Relaxed point defects in SrGeCu2Se4 (Ama2)

Each is one defect in a periodic cell, named by the atoms that it adds and removes. Nearby atoms may have rearranged, and its site needn't be the most stable one. Unless it was free, the lattice is the bulk crystal's, which may come from another functional.

One interstitial H atom (Cu12Ge6HSe24Sr6, charge +1), loosely relaxed in r2SCAN+rVV10:
49
Lattice="0 10.7141 0 10.7152 0 0 0 5.357 -9.7969" pbc="T T T"
Sr 5.372 5.343 -9.766
Sr 10.69 5.343 -9.774
Se 2.67 4.76 -8.213
Se 8.029 5.899 -8.176
Se 0.781 8.1 -8.099
Se 4.559 8.099 -8.093
Se 2.682 11.82 -8.07
Se 6.17 13.335 -8.069
Se 8.032 9.598 -8.029
Se 9.887 13.358 -8.035
Ge 2.665 6.936 -7.287
Cu 6.751 7.667 -7.121
Cu 9.321 7.677 -7.115
Cu 1.393 13.705 -7.104
Cu 3.969 13.716 -7.113
Ge 8.018 14.496 -7.098
Sr 5.375 10.709 -6.511
Sr 10.678 10.73 -6.515
H 3.322 5.153 -5.11
Se 2.596 6.48 -4.877
Se 2.663 10.121 -4.949
Se 8.013 11.24 -4.903
Se 0.811 2.708 -4.795
Se 4.523 2.755 -4.787
Se 8.039 4.246 -4.767
Se 6.153 7.938 -4.806
Se 9.899 7.993 -4.784
Cu 6.747 2.322 -3.874
Cu 9.319 2.315 -3.872
Cu 3.905 8.334 -3.864
Ge 8.001 9.111 -3.834
Ge 2.672 12.271 -3.844
Cu 1.188 8.809 -3.676
Sr 10.663 5.34 -3.18
Sr 5.45 5.344 -3.102
Se 2.684 4.797 -1.677
Se 8.051 5.891 -1.589
Se 4.529 8.083 -1.555
Se 2.68 1.098 -1.533
Se 6.183 2.596 -1.544
Se 9.89 2.612 -1.542
Se 0.766 8.027 -1.504
Se 8.029 9.601 -1.508
Cu 1.389 3.013 -0.613
Cu 3.972 3.015 -0.609
Ge 8.033 3.743 -0.558
Ge 2.684 6.92 -0.594
Cu 6.726 7.676 -0.598
Cu 9.277 7.699 -0.534

One interstitial H atom (Cu12Ge6HSe24Sr6, charge -1), loosely relaxed in r2SCAN+rVV10:
49
Lattice="0 10.7141 0 10.7152 0 0 0 5.357 -9.7969" pbc="T T T"
Sr 5.366 5.478 -9.66
Se 2.695 4.724 -8.244
Se 8.11 5.933 -8.197
Se 0.797 8.159 -8.124
Se 8.063 9.709 -8.116
Se 2.711 11.778 -8.113
Se 9.906 13.343 -8.094
Se 6.194 13.358 -8.097
Se 4.463 7.977 -7.961
Cu 6.725 7.719 -7.275
Cu 9.299 7.808 -7.186
Cu 1.416 13.663 -7.19
Cu 3.977 13.68 -7.117
Ge 8.057 14.508 -7.141
Ge 1.92 6.472 -6.842
Sr 5.336 10.606 -6.645
Sr 0.021 10.726 -6.506
H 0.561 5.746 -6.4
Se 8.025 11.278 -4.967
Se 0.84 2.711 -4.851
Se 6.239 8 -4.864
Se 2.71 10.16 -4.936
Se 4.569 2.738 -4.823
Se 8.09 4.277 -4.813
Se 9.918 8.046 -4.832
Se 2.801 6.493 -4.645
Cu 6.782 2.343 -3.883
Cu 9.344 2.324 -3.888
Cu 1.415 8.386 -3.859
Cu 4.07 8.448 -3.859
Ge 8.05 9.17 -3.861
Ge 2.714 12.291 -3.875
Sr 0.1 5.381 -3.314
Sr 5.426 5.38 -3.254
Se 8.092 5.949 -1.715
Se 2.745 1.166 -1.55
Se 6.212 2.674 -1.572
Se 9.962 2.693 -1.572
Se 2.779 4.8 -1.642
Se 0.838 8.094 -1.549
Se 4.582 8.163 -1.531
Se 8.071 9.676 -1.529
Cu 1.491 3.029 -0.592
Ge 8.073 3.822 -0.63
Ge 2.726 6.949 -0.623
Cu 6.79 7.725 -0.628
Cu 9.34 7.731 -0.62
Cu 4.063 3.103 -0.423
Sr 0.044 0.036 -0.015

One interstitial H atom (Cu12Ge6HSe24Sr6, atomic moments summing to 0.8 μB), loosely relaxed in r2SCAN+rVV10:
49
Lattice="0 10.7141 0 10.7152 0 0 0 5.357 -9.7969" pbc="T T T"
Sr 5.391 5.457 -9.685
Se 2.677 4.766 -8.217
Se 8.148 5.946 -8.213
Se 0.864 8.139 -8.067
Se 8.045 9.704 -8.122
Se 2.74 11.798 -8.113
Se 9.913 13.336 -8.091
Se 6.2 13.4 -8.092
Se 4.534 7.995 -8.002
Cu 6.769 7.759 -7.294
Cu 9.328 7.825 -7.208
Cu 1.424 13.66 -7.196
Cu 3.98 13.715 -7.134
Ge 8.081 14.527 -7.13
Ge 1.747 6.355 -6.755
Sr 5.339 10.657 -6.608
Sr 0.032 10.737 -6.476
H 0.397 5.626 -6.354
Se 8.031 11.288 -4.964
Se 6.222 7.999 -4.88
Se 2.713 10.173 -4.935
Se 0.85 2.72 -4.849
Se 4.577 2.754 -4.834
Se 8.105 4.293 -4.806
Se 9.907 8.054 -4.836
Se 2.766 6.5 -4.653
Cu 9.36 2.332 -3.888
Cu 6.792 2.357 -3.902
Cu 1.402 8.415 -3.857
Cu 4.061 8.465 -3.87
Ge 8.035 9.172 -3.877
Ge 2.727 12.305 -3.88
Sr 0.097 5.381 -3.276
Sr 5.417 5.379 -3.26
Se 8.082 5.949 -1.711
Se 2.767 1.175 -1.551
Se 6.224 2.661 -1.589
Se 9.975 2.7 -1.563
Se 2.781 4.789 -1.622
Se 0.837 8.08 -1.55
Se 4.58 8.158 -1.545
Se 8.065 9.645 -1.544
Cu 1.494 3.015 -0.57
Ge 8.074 3.818 -0.645
Ge 2.734 6.944 -0.63
Cu 6.769 7.704 -0.622
Cu 9.334 7.714 -0.612
Cu 4.085 3.061 -0.454
Sr 0.05 10.734 -0.088
